Relaxed crystal structures

NaCrP2S6 (P21/c), relaxed in r2SCAN:
{"group": "P2_1/c", "cell": {"a": 7.307, "b": 5.909, "c": 22.476, "beta": 108.7}, "sites": [["Na", "4e", 0.2414, 0.0702, 0.2789], ["Cr", "4e", 0.0236, 0.7484, 0.5396], ["P", "4e", 0.0837, 0.7426, 0.8852], ["P", "4e", 0.2278, 0.2432, 0.1284], ["S", "4e", 0.1559, 0.0892, 0.3971], ["S", "4e", 0.1518, 0.6189, 0.3153], ["S", "4e", 0.1871, 0.58, 0.4713], ["S", "4e", 0.2308, 0.0804, 0.5471], ["S", "4e", 0.2836, 0.5906, 0.6248], ["S", "4e", 0.373, 0.1043, 0.7069]]}

NaCrTe2 (P-3m1), relaxed in r2SCAN:
{"group": "P-3m1", "cell": {"a": 4.08, "c": 7.32}, "sites": [["Cr", "1a", 0, 0, 0], ["Na", "1b", 0, 0, 0.5], ["Te", "2d", "1/3", "2/3", 0.2014]]}

NaCrTe2 (P63mc), relaxed in r2SCAN:
{"group": "P6_3mc", "cell": {"a": 4.08, "c": 14.637}, "sites": [["Cr", "2b", "1/3", "2/3", 0], ["Na", "2b", "1/3", "2/3", 0.7502], ["Te", "2a", 0, 0, 0.1007], ["Te", "2b", "1/3", "2/3", 0.3992]]}

NaCrTe2 (P63/mmc), relaxed in r2SCAN:
{"group": "P6_3/mmc", "cell": {"a": 4.069, "c": 14.941}, "sites": [["Cr", "2a", 0, 0, 0], ["Na", "2b", 0, 0, 0.25], ["Te", "4f", "1/3", "2/3", 0.099]]}

NaMnCrTe3 (P-6c2), relaxed in r2SCAN:
{"group": "P-6c2", "cell": {"a": 7.276, "c": 6.715}, "sites": [["Cr", "2a", 0, 0, 0], ["Mn", "2c", "1/3", "2/3", 0], ["Na", "2e", "2/3", "1/3", 0], ["Te", "6k", 0.2983, 0.9757, 0.25]]}

NaMn3CrTe5 (Ama2), relaxed in r2SCAN:
{"group": "Ama2", "cell": {"a": 6.624, "b": 7.225, "c": 20.934}, "sites": [["Na", "4a", 0, 0, 0], ["Cr", "4a", 0, 0, 0.6021], ["Mn", "4a", 0, 0, 0.2023], ["Mn", "4a", 0, 0, 0.4003], ["Mn", "4a", 0, 0, 0.8003], ["Te", "4b", 0.25, 0.3622, 0.0061], ["Te", "4b", 0.25, 0.3148, 0.6082], ["Te", "4b", 0.25, 0.3383, 0.1967], ["Te", "4b", 0.25, 0.3314, 0.7991], ["Te", "4b", 0.25, 0.3218, 0.3925]]}

NaCrP2S6 (Fdd2), relaxed in r2SCAN:
{"group": "Fdd2", "cell": {"a": 10.753, "b": 8.405, "c": 20.957}, "sites": [["Cr", "8a", 0, 0, 0], ["Na", "8a", 0, 0, 0.5023], ["P", "16b", 0.0577, 0.1099, 0.1617], ["S", "16b", 0.0019, 0.2092, 0.0781], ["S", "16b", 0.0239, 0.2505, 0.2377], ["S", "16b", 0.2379, 0.0404, 0.1696]]}

NaCrP2S6 (Fdd2), relaxed in r2SCAN:
{"group": "Fdd2", "cell": {"a": 8.172, "b": 11.072, "c": 20.866}, "sites": [["Na", "8a", 0, 0, 0], ["Cr", "8a", 0, 0, 0.3369], ["P", "16b", 0.1109, 0.4417, 0.6752], ["S", "16b", 0.0053, 0.2796, 0.848], ["S", "16b", 0.03, 0.2411, 0.509], ["S", "16b", 0.0345, 0.2681, 0.6673]]}

Na2CrTe2 (Pnnm), relaxed in r2SCAN:
{"group": "Pnnm", "cell": {"a": 7.217, "b": 10.302, "c": 4.098}, "sites": [["Cr", "2a", 0, 0, 0], ["Te", "4g", 0.3001, 0.3858, 0], ["Na", "4g", 0.1294, 0.6631, 0]]}

NaCr3Se5 (Cmcm), relaxed in r2SCAN:
{"group": "Cmcm", "cell": {"a": 3.694, "b": 12.337, "c": 16.048}, "sites": [["Cr", "4a", 0, 0, 0], ["Cr", "8f", 0, 0.2759, 0.1077], ["Na", "4c", 0, 0.5214, 0.25], ["Se", "4c", 0, 0.1982, 0.25], ["Se", "8f", 0, 0.359, 0.542], ["Se", "8f", 0, 0.0952, 0.6371]]}

NaMn3CrSe5 (Ama2), relaxed in r2SCAN:
{"group": "Ama2", "cell": {"a": 6.267, "b": 6.646, "c": 19.239}, "sites": [["Na", "4a", 0, 0, 0], ["Cr", "4a", 0, 0, 0.6018], ["Mn", "4a", 0, 0, 0.2014], ["Mn", "4a", 0, 0, 0.4007], ["Mn", "4a", 0, 0, 0.8018], ["Se", "4b", 0.25, 0.3629, 0.0077], ["Se", "4b", 0.25, 0.3108, 0.6078], ["Se", "4b", 0.25, 0.3384, 0.1957], ["Se", "4b", 0.25, 0.3315, 0.7992], ["Se", "4b", 0.25, 0.3208, 0.3923]]}

NaMn3CrSe5 (Ama2), relaxed in HSE06:
{"group": "Ama2", "cell": {"a": 6.314, "b": 6.677, "c": 19.331}, "sites": [["Na", "4a", 0, 0, 0], ["Cr", "4a", 0, 0, 0.602], ["Mn", "4a", 0, 0, 0.2011], ["Mn", "4a", 0, 0, 0.4008], ["Mn", "4a", 0, 0, 0.8021], ["Se", "4b", 0.25, 0.3625, 0.0095], ["Se", "4b", 0.25, 0.307, 0.607], ["Se", "4b", 0.25, 0.34, 0.1946], ["Se", "4b", 0.25, 0.3316, 0.7989], ["Se", "4b", 0.25, 0.3205, 0.3928]]}
